Relaxed structures from a DFT study of O on Sn's site in free-standing monolayer SnO

They can include metastable forms and reference structures, such as a clean host or a free molecule. Learned potentials proposed many of the starting structures, and made any amorphous part.

A slab (O51Sn49, charge -2), relaxed in r2SCAN+rVV10:
100
Lattice="18.7767 0 0 0 18.7767 0 0 0 18" pbc="T T F"
Sn 16.792 1.973 7.494
Sn 16.77 16.847 7.74
Sn 13.2 2.042 7.831
Sn 9.316 1.817 7.897
Sn 9.228 5.649 7.908
Sn 13.021 5.74 7.949
Sn 13.294 17.038 7.925
Sn 5.556 1.706 7.99
Sn 1.6 1.839 8.021
Sn 2.001 5.604 8.048
Sn 5.537 5.593 7.977
Sn 13.083 9.268 8.002
Sn 9.27 9.428 7.959
Sn 1.9 9.464 8.05
Sn 5.652 9.556 8.007
Sn 13.136 13.007 7.977
Sn 16.796 13.042 7.988
Sn 1.804 13.228 8.014
Sn 9.556 13.191 7.998
Sn 5.671 13.26 8.039
Sn 9.527 16.9 7.961
Sn 16.958 9.282 8.057
Sn 5.646 16.755 8.053
Sn 1.759 16.948 8.106
Sn 16.989 5.556 8.264
O 16.557 0.108 8.379
O 18.44 2.649 8.579
O 18.546 16.663 8.802
O 15.178 2.371 8.87
O 13.193 15.016 8.913
O 11.211 1.872 8.973
O 2.127 3.66 9.001
O 9.293 3.74 9.008
O 12.928 3.842 8.976
O 5.632 7.604 9.024
O 13.353 0.278 9.087
O 7.495 1.805 9.144
O 5.569 3.657 9.071
O 7.383 5.59 9.144
O 11.086 5.716 9.084
O 14.837 5.705 9.104
O 9.172 7.52 9.065
O 15.043 9.249 9.122
O 11.101 9.312 9.092
O 9.42 11.309 9.125
O 3.711 13.21 9.108
O 18.685 13.162 9.14
O 7.695 13.267 9.1
O 16.661 14.874 9.078
O 7.64 16.756 9.098
O 11.491 17.061 9.117
O 5.781 18.601 9.131
O 9.419 18.732 9.121
O 2.003 7.641 9.213
O 0.03 9.392 9.238
O 7.469 9.517 9.248
O 3.836 9.572 9.178
O 13.085 11.042 9.192
O 16.87 11.188 9.202
O 1.841 11.341 9.215
O 5.705 11.474 9.238
O 14.885 12.954 9.197
O 1.823 15.059 9.228
O 9.671 15.079 9.154
O 15.02 16.935 9.229
O 3.855 1.614 9.281
O 0.284 5.628 9.304
O 3.814 5.68 9.292
O 16.994 7.443 9.298
O 13.011 7.543 9.302
O 11.393 13.079 9.281
O 3.855 16.809 9.268
O 5.697 14.946 9.385
O 1.078 0.705 9.691
O 1.95 18.318 9.752
Sn 15.31 0.208 10.045
O 16.86 4.451 10.018
Sn 11.415 0.132 10.234
Sn 11.152 3.757 10.178
Sn 18.58 15.128 10.223
Sn 3.766 3.552 10.322
Sn 7.435 3.686 10.254
Sn 7.402 7.522 10.289
Sn 11.071 7.503 10.308
Sn 3.838 7.59 10.338
Sn 14.979 11.122 10.342
Sn 11.244 11.165 10.343
Sn 3.754 11.404 10.349
Sn 7.58 11.403 10.346
Sn 14.943 15.005 10.273
Sn 11.482 15.093 10.281
Sn 7.592 18.688 10.294
Sn 0.009 3.685 10.376
Sn 14.886 3.878 10.369
Sn 0.138 7.499 10.421
Sn 14.98 7.456 10.369
Sn 18.745 11.312 10.36
Sn 3.696 15.016 10.412
Sn 7.671 15.027 10.358
Sn 3.941 18.651 10.506

A slab (O51Sn49, charge -2), relaxed in r2SCAN+rVV10:
100
Lattice="18.7767 0 0 0 18.7767 0 0 0 18" pbc="T T F"
Sn 16.662 1.923 7.571
Sn 1.868 1.79 7.737
Sn 16.841 16.99 7.726
Sn 12.974 1.939 7.813
Sn 1.862 5.475 7.826
Sn 16.904 5.524 7.809
Sn 13.145 5.82 7.818
Sn 13.19 13.015 7.835
Sn 13.032 16.844 7.792
Sn 5.755 1.867 7.913
Sn 9.416 1.995 7.884
Sn 5.559 5.647 7.869
Sn 9.361 5.825 7.861
Sn 1.759 9.395 7.914
Sn 5.448 9.407 7.885
Sn 9.333 9.392 7.854
Sn 13.298 9.394 7.868
Sn 17.077 9.407 7.907
Sn 9.388 12.934 7.862
Sn 5.576 13.092 7.935
Sn 16.963 13.299 7.894
Sn 1.89 13.365 7.949
Sn 9.392 16.778 7.888
Sn 5.803 16.83 8.013
Sn 1.935 17.033 8.038
O 18.649 2.401 8.084
O 18.735 16.718 8.629
O 16.585 0.104 8.683
O 9.436 -0.001 8.895
O 2.038 3.599 8.934
O 13.008 3.95 8.883
O 7.367 9.405 8.95
O 11.312 9.388 8.872
O 13.055 14.895 8.917
O 12.954 18.748 8.867
O 5.999 0.001 9.003
O 14.682 1.949 9.042
O 16.641 3.69 8.969
O 5.678 3.799 9.048
O 9.427 3.984 8.995
O 0.001 5.4 9.002
O 3.719 5.599 9.039
O 15.004 5.722 8.957
O 7.457 5.766 9.005
O 11.265 5.899 8.982
O 1.782 7.401 8.961
O 17.035 7.421 8.954
O 5.49 7.551 9.041
O 15.257 9.404 9.049
O 1.791 11.374 8.975
O 17.05 11.387 9.006
O 7.511 12.945 9.013
O 11.302 12.92 8.986
O 15.033 13.117 9.005
O 9.423 14.783 8.979
O 14.832 16.862 8.953
O 3.997 1.724 9.128
O 11.202 1.99 9.147
O 9.315 7.648 9.134
O 13.253 7.65 9.136
O 3.566 9.383 9.097
O 5.48 11.226 9.123
O 13.27 11.159 9.107
O 3.717 13.18 9.133
O 0.051 13.394 9.117
O 5.756 14.867 9.147
O 16.769 15.102 9.086
O 11.189 16.773 9.096
O 7.671 2.012 9.151
O 9.369 11.121 9.154
O 2.056 15.215 9.183
O 7.678 16.755 9.229
O 0.028 9.389 9.254
O 4.178 16.923 9.348
O 1.256 0.688 9.405
O 2.148 18.353 9.706
Sn 18.704 3.401 9.913
Sn 14.977 0.031 10.033
Sn 14.872 3.79 10.135
Sn 7.718 0.02 10.238
Sn 3.766 3.628 10.191
Sn 7.542 3.894 10.213
Sn 11.263 3.95 10.168
Sn 0.014 7.322 10.203
Sn 3.621 7.444 10.198
Sn 15.168 7.506 10.19
Sn 7.389 7.587 10.201
Sn 11.294 7.651 10.205
Sn 11.324 11.146 10.201
Sn 7.431 11.168 10.233
Sn 3.611 11.291 10.248
Sn 15.168 11.293 10.204
Sn 0.037 11.415 10.248
Sn 11.275 14.856 10.16
Sn 14.929 15.062 10.156
Sn 18.724 15.319 10.175
Sn 11.254 18.755 10.162
Sn 7.615 14.826 10.259
Sn 4.141 0.017 10.429
Sn 3.867 15.057 10.363

A slab (O51Sn49, charge -2), relaxed in HSE06:
100
Lattice="18.8887 0 0 0 18.8887 0 0 0 18" pbc="T T F"
Sn 16.751 1.889 7.586
Sn 16.969 17.061 7.735
Sn 1.835 1.824 7.764
Sn 13.046 1.902 7.82
Sn 1.813 5.498 7.824
Sn 16.938 5.546 7.816
Sn 13.257 5.855 7.834
Sn 13.238 13.117 7.836
Sn 13.066 16.89 7.794
Sn 5.805 1.948 7.922
Sn 9.488 2.028 7.883
Sn 5.599 5.696 7.875
Sn 9.487 5.881 7.869
Sn 1.742 9.424 7.906
Sn 5.473 9.39 7.892
Sn 9.41 9.434 7.864
Sn 13.395 9.508 7.874
Sn 17.161 9.503 7.9
Sn 9.388 12.976 7.864
Sn 5.6 13.115 7.928
Sn 1.951 13.429 7.94
Sn 17.098 13.419 7.892
Sn 9.401 16.872 7.884
Sn 5.85 16.97 8.005
Sn 1.965 17.127 8.01
O 18.723 2.379 8.12
O 0.005 16.792 8.606
O 16.655 0.052 8.686
O 9.469 0.012 8.871
O 16.675 3.666 8.943
O 13.103 3.946 8.852
O 17.093 7.492 8.907
O 7.416 9.401 8.93
O 11.413 9.479 8.872
O 1.809 11.412 8.949
O 14.898 16.898 8.901
O 12.992 18.789 8.859
O 6.058 0.064 8.965
O 1.996 3.632 8.958
O 9.546 4.035 8.985
O 18.801 5.419 8.992
O 3.696 5.637 8.973
O 7.563 5.826 8.962
O 15.083 5.753 9.016
O 11.405 5.952 9.008
O 1.718 7.413 8.953
O 17.173 11.523 8.992
O 7.508 12.961 9.029
O 11.31 12.986 8.959
O 15.129 13.249 8.951
O 9.402 14.842 8.951
O 13.071 14.964 8.952
O 4.063 1.804 9.139
O 14.722 1.889 9.076
O 11.278 1.982 9.139
O 7.739 2.087 9.139
O 5.732 3.897 9.081
O 5.52 7.553 9.09
O 9.436 7.702 9.149
O 13.377 7.747 9.103
O 3.551 9.367 9.073
O 15.365 9.536 9.06
O 5.491 11.206 9.102
O 13.354 11.288 9.111
O 3.761 13.206 9.138
O 0.117 13.497 9.097
O 5.789 14.939 9.069
O 16.913 15.2 9.131
O 2.163 15.317 9.126
O 11.18 16.84 9.089
O 18.886 9.458 9.235
O 9.4 11.154 9.161
O 7.698 16.871 9.232
O 1.334 0.681 9.43
O 4.295 17.054 9.389
O 2.236 18.485 9.65
Sn 18.757 3.439 9.912
Sn 15.033 18.849 10.015
Sn 14.932 3.76 10.132
Sn 11.268 14.922 10.143
Sn 15.02 15.144 10.138
Sn 11.287 18.838 10.138
Sn 7.761 0.053 10.21
Sn 3.772 3.686 10.178
Sn 7.626 3.966 10.194
Sn 11.369 3.962 10.151
Sn 3.598 7.45 10.176
Sn 18.841 7.376 10.171
Sn 7.47 7.612 10.19
Sn 15.26 7.59 10.177
Sn 11.416 7.725 10.196
Sn 7.451 11.175 10.218
Sn 11.377 11.23 10.187
Sn 3.626 11.308 10.221
Sn 15.271 11.43 10.18
Sn 0.055 11.496 10.217
Sn 7.613 14.903 10.226
Sn 18.885 15.403 10.157
Sn 3.938 15.156 10.327
Sn 4.202 0.057 10.414

A slab (O51Sn49), relaxed in r2SCAN+rVV10:
100
Lattice="18.7767 0 0 0 18.7767 0 0 0 18" pbc="T T F"
Sn 9.379 16.725 7.409
O 0.002 17.167 7.424
Sn 9.387 1.733 7.541
Sn 1.957 5.497 7.498
Sn 16.811 5.491 7.5
Sn 5.875 5.713 7.521
Sn 12.907 5.707 7.523
Sn 1.878 9.226 7.526
Sn 16.893 9.231 7.526
Sn 9.386 13.135 7.512
Sn 5.747 1.84 7.571
Sn 13.029 1.83 7.571
Sn 1.962 1.901 7.55
Sn 16.822 1.89 7.556
Sn 9.394 5.739 7.6
Sn 5.619 9.454 7.577
Sn 13.162 9.46 7.578
Sn 9.393 9.629 7.588
Sn 5.37 13.169 7.639
Sn 13.406 13.178 7.636
Sn 5.409 16.798 7.601
Sn 13.357 16.795 7.593
Sn 1.715 13.183 7.824
Sn 17.067 13.196 7.824
O 0.004 2.26 8.206
O 7.434 16.708 8.514
O 11.33 16.706 8.501
O 9.392 3.671 8.602
O 5.915 3.817 8.595
O 12.863 3.807 8.591
O 18.77 5.451 8.594
O 3.967 5.645 8.552
O 14.808 5.637 8.563
O 7.351 13.175 8.579
O 11.422 13.182 8.575
O 9.383 18.52 8.628
O 1.908 7.317 8.712
O 16.858 7.318 8.705
O 5.785 7.586 8.733
O 12.998 7.588 8.727
O 9.395 7.768 8.674
O 18.772 9.152 8.67
O 3.729 9.269 8.73
O 15.047 9.278 8.736
O 7.489 9.63 8.734
O 11.295 9.635 8.737
O 1.819 11.11 8.697
O 16.958 11.12 8.694
O 9.382 14.92 8.714
O 5.597 18.597 8.741
O 13.177 18.584 8.742
O 7.562 1.691 8.791
O 11.214 1.682 8.79
O 2.101 3.743 8.798
O 16.673 3.731 8.798
O 5.426 11.319 8.792
O 13.352 11.331 8.79
Sn 1.492 17.129 8.754
Sn 17.295 17.129 8.762
O 2.052 0.268 8.945
O 4.091 1.966 8.893
O 14.681 1.953 8.896
O 7.693 5.738 8.909
O 11.095 5.736 8.913
O 9.39 11.479 8.895
O 5.427 15.01 8.884
O 13.345 15.019 8.884
O 16.735 0.267 8.961
O 3.515 13.169 8.998
O 15.262 13.182 8.992
O 3.505 16.856 8.998
O 15.281 16.854 8.986
O 0.005 12.981 9.149
O 1.618 15.08 9.179
O 17.169 15.081 9.19
Sn 0 3.624 9.783
Sn 18.771 7.269 9.838
Sn 7.465 14.98 9.836
Sn 11.304 14.985 9.832
Sn 7.528 18.546 9.83
Sn 11.242 18.538 9.827
Sn 7.619 3.726 9.895
Sn 11.162 3.72 9.895
Sn 14.799 3.843 9.881
Sn 3.977 3.857 9.878
Sn 3.82 7.408 9.853
Sn 14.955 7.41 9.853
Sn 7.584 7.68 9.939
Sn 11.203 7.681 9.939
Sn 7.42 11.423 9.923
Sn 11.36 11.431 9.922
Sn 18.774 10.955 9.965
Sn 3.617 11.137 9.972
Sn 15.161 11.15 9.97
Sn 3.893 0.182 10.064
Sn 14.882 0.168 10.064
Sn 3.686 14.988 10.18
Sn 15.09 14.997 10.177
O 0.009 16.994 10.172
Sn 0.008 14.762 10.591

A slab (O51Sn49), relaxed in HSE06:
100
Lattice="18.8887 0 0 0 18.8887 0 0 0 18" pbc="T T F"
Sn 9.442 16.836 7.444
O 0.003 17.273 7.422
Sn 1.982 5.549 7.53
Sn 16.906 5.547 7.528
Sn 5.914 5.753 7.543
Sn 12.976 5.751 7.539
Sn 9.443 13.231 7.537
Sn 9.444 1.734 7.567
Sn 1.951 1.939 7.57
Sn 5.78 1.865 7.594
Sn 13.109 1.861 7.591
Sn 16.941 1.936 7.569
Sn 9.447 5.78 7.614
Sn 1.899 9.283 7.558
Sn 16.988 9.285 7.556
Sn 5.655 9.52 7.598
Sn 13.237 9.524 7.595
Sn 9.446 9.709 7.602
Sn 5.454 16.898 7.616
Sn 13.432 16.896 7.612
Sn 5.403 13.264 7.657
Sn 13.486 13.269 7.655
Sn 1.716 13.256 7.842
Sn 17.177 13.261 7.841
O 0.001 2.3 8.244
O 7.481 16.814 8.529
O 11.403 16.814 8.525
O 9.446 3.681 8.612
O 12.925 3.846 8.598
O 5.964 3.85 8.604
O -0.001 5.507 8.605
O 4.006 5.689 8.57
O 14.882 5.686 8.568
O 7.391 13.27 8.593
O 11.497 13.272 8.59
O 1.933 7.368 8.74
O 16.952 7.367 8.735
O 5.837 7.639 8.741
O 13.055 7.641 8.735
O 9.448 7.837 8.665
O 18.886 9.205 8.679
O 7.532 9.712 8.741
O 11.361 9.715 8.74
O 1.837 11.169 8.72
O 17.053 11.175 8.717
O 9.443 15.018 8.732
Sn 1.492 17.232 8.744
Sn 17.403 17.231 8.744
O 9.442 18.633 8.662
O 7.597 1.69 8.796
O 11.293 1.686 8.793
O 2.121 3.784 8.821
O 16.768 3.781 8.819
O 3.767 9.326 8.752
O 15.123 9.33 8.753
O 5.45 11.407 8.793
O 13.441 11.412 8.79
O 5.616 18.694 8.751
O 13.274 18.689 8.751
O 2.082 0.256 8.902
O 16.811 0.254 8.902
O 4.133 1.991 8.919
O 14.756 1.987 8.917
O 7.754 5.78 8.922
O 11.141 5.779 8.921
O 9.445 11.567 8.908
O 5.458 15.112 8.901
O 13.428 15.115 8.901
O 3.524 13.264 8.995
O 15.366 13.271 8.991
O 3.493 16.938 8.981
O 15.402 16.935 8.973
O 0.003 13.041 9.162
O 1.6 15.18 9.169
O 17.296 15.18 9.173
Sn -0.001 3.689 9.797
Sn 18.886 7.327 9.847
Sn 7.505 15.079 9.842
Sn 11.381 15.081 9.84
Sn 7.563 18.661 9.836
Sn 11.325 18.658 9.834
Sn 7.67 3.757 9.893
Sn 11.222 3.756 9.891
Sn 4.004 3.885 9.889
Sn 14.884 3.882 9.886
Sn 3.86 7.46 9.862
Sn 15.028 7.46 9.859
Sn 7.638 7.737 9.933
Sn 11.257 7.737 9.931
Sn 7.464 11.507 9.921
Sn 11.427 11.51 9.92
Sn 3.904 0.182 10.047
Sn 14.987 0.178 10.044
Sn -0.001 11.022 9.974
Sn 3.645 11.219 9.972
Sn 15.245 11.224 9.97
O 0.003 17.115 10.147
Sn 3.689 15.092 10.165
Sn 15.201 15.096 10.163
Sn 0.004 14.877 10.578

A slab (O51Sn49, charge +2), relaxed in HSE06:
100
Lattice="18.8887 0 0 0 18.8887 0 0 0 18" pbc="T T F"
Sn 17.322 2.234 6.931
Sn 12.919 16.482 6.956
Sn 13.055 2.249 7.404
Sn 9.445 1.938 7.519
O 16.594 0.429 7.617
Sn 16.896 5.758 7.625
Sn 9.121 16.748 7.573
Sn 13.398 13.051 7.733
Sn 9.413 5.828 7.778
Sn 13.147 6.052 7.756
Sn 1.833 9.27 7.811
Sn 5.564 9.411 7.809
Sn 9.329 9.55 7.844
Sn 9.29 13.175 7.759
Sn 1.908 5.308 7.947
Sn 5.704 5.51 7.913
Sn 13.231 9.525 7.881
Sn 17.183 9.506 7.898
Sn 5.399 13.302 7.925
Sn 17.306 16.769 7.858
O 13.276 18.357 7.91
Sn 17.147 13.149 7.97
Sn 1.936 13.297 7.957
Sn 5.724 1.769 8.148
O 11.23 16.624 8.208
O 0.024 2.239 8.314
Sn 5.551 17.143 8.266
O 11.385 1.71 8.517
O 16.564 3.559 8.527
O 13.566 15.187 8.502
O 9.512 18.676 8.522
O 13.084 3.999 8.622
Sn 15.027 0.017 8.669
O 9.658 3.831 8.722
O 15.054 5.823 8.85
O 1.907 11.285 8.773
O 11.488 13.261 8.813
O 7.849 1.898 8.935
O 18.675 5.357 8.863
O 5.688 7.477 8.924
O 17.104 7.537 8.879
O 7.335 13.211 8.886
Sn 1.819 1.574 8.997
O 7.609 5.572 9.034
O 11.3 5.918 9.027
O 1.821 7.187 9.011
O 9.301 7.673 9.006
O 3.653 9.237 8.969
O 11.214 9.545 8.968
O 15.283 9.508 8.964
O 7.422 9.555 9.025
O 5.411 11.323 8.981
O 9.358 11.47 9.049
O 15.169 13.055 9
O 9.346 14.948 9.01
O 14.278 1.749 9.136
O 3.885 5.492 9.105
O 13.243 11.254 9.127
O 17.001 14.973 9.116
O 13.224 7.768 9.16
O 0.154 9.323 9.205
O 17.261 11.358 9.192
O 0.235 13.366 9.207
O 5.507 15.15 9.189
O 7.55 16.909 9.151
O 18.819 16.979 9.235
Sn 1.901 17.551 9.171
O 5.764 3.582 9.285
O 3.597 13.28 9.328
O 15.736 17.223 9.301
O 2.031 3.584 9.365
Sn 11.491 18.644 9.418
O 6.003 0.129 9.496
O 2.059 15.557 9.489
O 3.816 1.637 9.556
Sn 11.366 15.123 9.82
O 3.989 17.316 9.782
Sn 18.354 3.576 9.919
Sn 14.921 3.791 9.892
Sn 11.349 3.951 9.971
Sn 15.208 7.622 10.139
Sn 11.303 11.437 10.149
Sn 15.07 15.158 10.065
Sn 7.792 3.724 10.164
Sn 18.881 7.339 10.162
Sn 3.745 7.415 10.162
Sn 7.475 7.593 10.173
Sn 11.23 7.751 10.222
Sn 3.643 11.212 10.182
Sn 7.379 11.394 10.157
Sn 7.514 15.001 10.236
Sn 8.019 18.873 10.165
Sn 0.217 11.284 10.273
Sn 15.182 11.298 10.25
Sn 18.877 15.14 10.437
Sn 3.905 3.779 10.491
Sn 3.838 15.076 10.592
O 1.236 0.901 10.821
O 2.017 18.596 10.981
Sn 4.356 0.115 11.069

A slab (O51Sn49, charge +2), relaxed in HSE06:
100
Lattice="18.8887 0 0 0 18.8887 0 0 0 18" pbc="T T F"
Sn 1.958 1.904 7.458
Sn 5.773 1.618 7.555
Sn 9.358 1.723 7.585
Sn 13.083 1.934 7.639
Sn 5.686 5.755 7.583
Sn 9.29 5.785 7.578
Sn 2.088 5.733 7.731
Sn 13.049 5.74 7.746
Sn 9.381 9.652 7.736
Sn 5.69 16.796 7.684
Sn 9.626 16.802 7.706
Sn 1.774 16.916 7.667
Sn 17.052 9.094 7.835
Sn 13.283 9.361 7.812
Sn 5.607 9.698 7.761
Sn 13.429 13.118 7.802
Sn 17.066 13.058 7.806
Sn 1.656 13.157 7.839
Sn 9.594 13.238 7.801
Sn 5.579 13.324 7.806
Sn 1.905 9.416 7.86
Sn 13.401 16.991 7.885
Sn 17.027 5.452 8.112
Sn 16.916 17.337 8.182
O 18.833 2.423 8.296
O 15.137 2.592 8.342
O 5.737 3.602 8.543
O 3.882 1.571 8.641
O 2.226 3.663 8.634
O 9.269 3.763 8.568
Sn 16.981 2.095 8.739
O 5.669 7.711 8.702
O 17.048 11.106 8.739
O 7.644 16.709 8.675
O 11.099 1.825 8.833
O 12.879 3.789 8.826
O 7.46 5.724 8.832
O 11.092 5.761 8.823
O 9.281 7.732 8.773
O 7.588 13.355 8.813
O 1.506 15.166 8.827
O 3.545 16.987 8.805
O 9.475 18.632 8.81
O 7.584 1.657 8.872
O 3.969 5.643 8.935
O 11.323 9.519 8.854
O 7.46 9.706 8.935
O 11.578 13.134 8.943
O 3.488 13.319 8.934
O 13.453 15.03 8.886
O 5.755 18.581 8.868
O 1.719 0.198 8.964
O 0.303 5.544 9.03
O 14.934 5.579 9.027
O 2.076 7.546 9.008
O 13.114 7.528 9.037
O 15.225 9.181 9.025
O 18.878 9.192 9.036
O 3.798 9.601 9.025
O 13.458 11.214 8.994
O 1.707 11.277 9.043
O 11.617 17.008 8.998
O 13.328 0.335 9.067
O 9.487 11.463 9.056
O 5.565 11.606 9.065
O 15.364 13.177 9.062
O 5.517 15.117 9.098
O 9.709 15.056 9.056
O 17.062 7.22 9.239
O 18.688 13.156 9.226
O 17.115 15.477 9.166
O 0.136 17.502 9.173
O 16.594 0.315 9.431
O 15.013 17.092 9.38
O 0.533 18.776 9.648
O 17.071 3.841 9.738
Sn 4.013 3.617 9.851
Sn 7.504 3.714 9.854
Sn 11.001 3.778 9.922
Sn 11.144 7.614 10.038
Sn 7.474 7.674 9.978
Sn 7.631 18.661 9.988
Sn 3.874 18.806 10.01
Sn 11.277 0.032 10.065
Sn 0.474 3.725 10.081
Sn 14.661 3.814 10.119
Sn 3.951 7.592 10.093
Sn 15.272 11.149 10.129
Sn 11.428 11.307 10.133
Sn 7.536 11.512 10.14
Sn 11.574 15.045 10.144
Sn 7.637 15.089 10.086
Sn 3.601 15.158 10.099
Sn 18.779 11.13 10.191
Sn 3.682 11.445 10.189
Sn 0.159 7.403 10.254
Sn 15.032 7.423 10.256
Sn 15.209 15.023 10.258
Sn 18.845 15.015 10.313
Sn 14.788 18.837 10.542

A slab (O51Sn49, charge +1, net moment 1 μB), relaxed in HSE06:
100
Lattice="18.8887 0 0 0 18.8887 0 0 0 18" pbc="T T F"
Sn 17.064 2.313 7.071
Sn 12.932 16.549 7.342
Sn 13.111 2.227 7.841
O 16.541 0.47 7.877
Sn 9.508 1.929 7.872
Sn 16.825 5.784 7.906
Sn 9.144 16.81 7.896
Sn 1.848 5.465 8.016
Sn 5.591 9.384 8.039
Sn 13.366 13.079 8.004
Sn 9.308 13.183 8.014
Sn 17.152 16.699 7.967
Sn 5.735 5.53 8.063
Sn 9.5 5.783 8.059
Sn 13.163 6.017 8.114
Sn 1.829 9.325 8.071
Sn 9.381 9.511 8.08
Sn 5.467 13.228 8.137
Sn 5.736 1.833 8.212
O 18.818 2.467 8.166
Sn 13.215 9.517 8.151
Sn 17.165 9.515 8.173
Sn 17.133 13.107 8.189
Sn 1.988 13.34 8.198
Sn 1.884 1.76 8.384
Sn 5.614 17.1 8.38
O 13.291 18.373 8.364
O 11.232 16.668 8.58
Sn 1.993 17.285 8.633
O 16.465 3.641 8.706
O 13.549 15.202 8.844
O 9.52 18.721 8.906
O 11.423 1.725 8.952
O 13.13 3.984 9.033
O 18.886 16.767 9.02
Sn 15.085 0.024 9.058
O 9.688 3.818 9.067
O 18.651 5.443 9.051
O 3.841 5.519 9.145
O 1.928 11.291 9.089
O 11.453 13.294 9.083
O 7.831 1.934 9.179
O 7.648 5.582 9.222
O 15.045 5.871 9.222
O 1.802 7.246 9.21
O 5.71 7.458 9.155
O 9.364 7.634 9.249
O 17.062 7.592 9.194
O 3.677 9.225 9.192
O 7.49 9.5 9.232
O 15.234 9.54 9.218
O 5.486 11.243 9.228
O 15.143 13.041 9.24
O 7.382 13.15 9.156
O 1.921 3.672 9.314
O 11.219 9.532 9.262
O 9.398 11.446 9.26
O 16.952 14.945 9.28
O 9.321 14.974 9.261
O 5.592 15.089 9.329
O 3.797 1.768 9.416
O 5.76 3.659 9.386
O 11.339 5.883 9.378
O 13.197 11.282 9.358
O 0.207 13.344 9.385
O 7.539 16.946 9.423
O 5.925 0.168 9.532
O 13.208 7.783 9.456
O 0.141 9.353 9.456
O 17.228 11.355 9.464
O 3.713 13.211 9.512
O 2.126 15.361 9.478
O 14.326 1.737 9.578
O 15.803 17.215 9.633
O 4.067 17.189 9.841
Sn 11.485 18.655 9.841
O 1.116 0.759 9.995
Sn 18.561 3.532 9.97
Sn 11.33 15.12 10.134
Sn 15.018 3.812 10.237
Sn 11.367 3.922 10.342
Sn 3.747 7.377 10.333
Sn 15.108 15.131 10.342
O 1.976 18.574 10.338
Sn 7.87 0.037 10.416
Sn 7.731 3.749 10.384
Sn 18.875 7.347 10.394
Sn 7.509 7.555 10.384
Sn 15.197 7.676 10.449
Sn 3.694 11.206 10.425
Sn 7.425 11.335 10.388
Sn 11.287 11.433 10.403
Sn 3.8 3.746 10.476
Sn 11.237 7.747 10.518
Sn 0.218 11.319 10.519
Sn 15.158 11.314 10.498
Sn 7.487 14.992 10.469
Sn 0.053 15.213 10.485
Sn 3.873 15.124 10.708
Sn 4.114 0.141 10.929

A slab (O51Sn49), relaxed in HSE06:
100
Lattice="18.8887 0 0 0 18.8887 0 0 0 18" pbc="T T F"
Sn 9.582 1.941 7.449
Sn 13.286 2.008 7.385
Sn 16.861 1.985 7.363
Sn 17.025 5.802 7.416
Sn 13.102 5.96 7.384
Sn 2.048 9.439 7.404
Sn 13.334 16.911 7.423
Sn 9.284 5.678 7.535
Sn 9.154 9.435 7.543
Sn 13.117 9.433 7.514
Sn 5.621 9.459 7.503
Sn 17.198 9.455 7.484
Sn 13.165 12.959 7.468
Sn 17.036 13.126 7.527
Sn 9.403 13.182 7.513
Sn 9.62 16.96 7.457
Sn 16.947 16.96 7.507
Sn 2.053 5.389 7.61
Sn 1.965 13.475 7.563
Sn 5.635 13.482 7.597
Sn 5.57 5.397 7.669
Sn 5.606 1.669 7.839
Sn 5.679 17.122 7.818
O 16.586 0.054 8.145
O 13.171 4.065 8.407
O 15.045 6.003 8.387
O 2.049 11.445 8.445
O 9.703 0.02 8.527
O 13.345 0.023 8.458
O 18.656 2.219 8.509
O 2.079 7.456 8.491
O 15.243 9.428 8.505
O 13.215 14.885 8.473
O 7.717 1.841 8.623
O 11.503 1.985 8.631
O 11.208 5.873 8.592
O 5.584 7.421 8.552
O 0.271 9.44 8.635
O 11.058 9.409 8.561
O 5.592 11.526 8.566
O 15.051 12.919 8.552
O 9.599 15.076 8.636
O 11.515 16.948 8.642
O 15.038 2.151 8.671
O 9.527 3.798 8.677
O 16.838 4.133 8.711
O 0.212 5.56 8.656
O 9.116 7.535 8.699
O 17.239 7.571 8.659
O 3.835 9.474 8.703
O 9.206 11.323 8.696
O 17.218 11.296 8.722
O 11.288 13.019 8.67
O 0.172 13.313 8.703
O 7.53 13.391 8.697
O 15.087 16.814 8.727
O 7.783 17.022 8.684
Sn 1.679 17.443 8.749
Sn 1.632 1.456 8.782
O 7.41 5.439 8.796
O 13.118 7.739 8.824
O 13.133 11.099 8.835
O 3.753 13.472 8.816
O 16.878 14.812 8.805
O 18.614 16.854 8.849
O 2.059 3.437 8.947
O 7.291 9.47 8.859
O 5.577 3.444 8.993
O 3.799 5.457 8.975
O 5.7 15.304 8.955
O 1.927 15.444 9.007
O 3.831 17.223 9.148
O 5.931 18.852 9.128
O 3.69 1.419 9.285
Sn 11.56 0.021 9.722
Sn 15.17 0.055 9.672
Sn 11.419 3.909 9.737
Sn 14.963 4.046 9.71
Sn 0.226 7.522 9.756
Sn 3.787 7.522 9.832
Sn 11.155 7.629 9.837
Sn 15.15 7.644 9.754
Sn 15.152 11.194 9.812
Sn 0.229 11.348 9.779
Sn 3.775 11.424 9.785
Sn 15.004 14.917 9.802
Sn 11.447 15.015 9.767
Sn 7.656 3.618 9.926
Sn 18.615 3.868 9.871
Sn 7.338 7.492 9.891
Sn 11.178 11.217 9.856
Sn 7.389 11.435 9.868
Sn 7.732 15.188 9.903
Sn 7.957 18.883 9.892
Sn 18.685 15.038 9.995
Sn 3.817 15.197 10.128
Sn 3.794 3.622 10.207
O 1.19 0.671 10.612
O 1.921 18.325 10.633
Sn 4.237 18.757 10.637
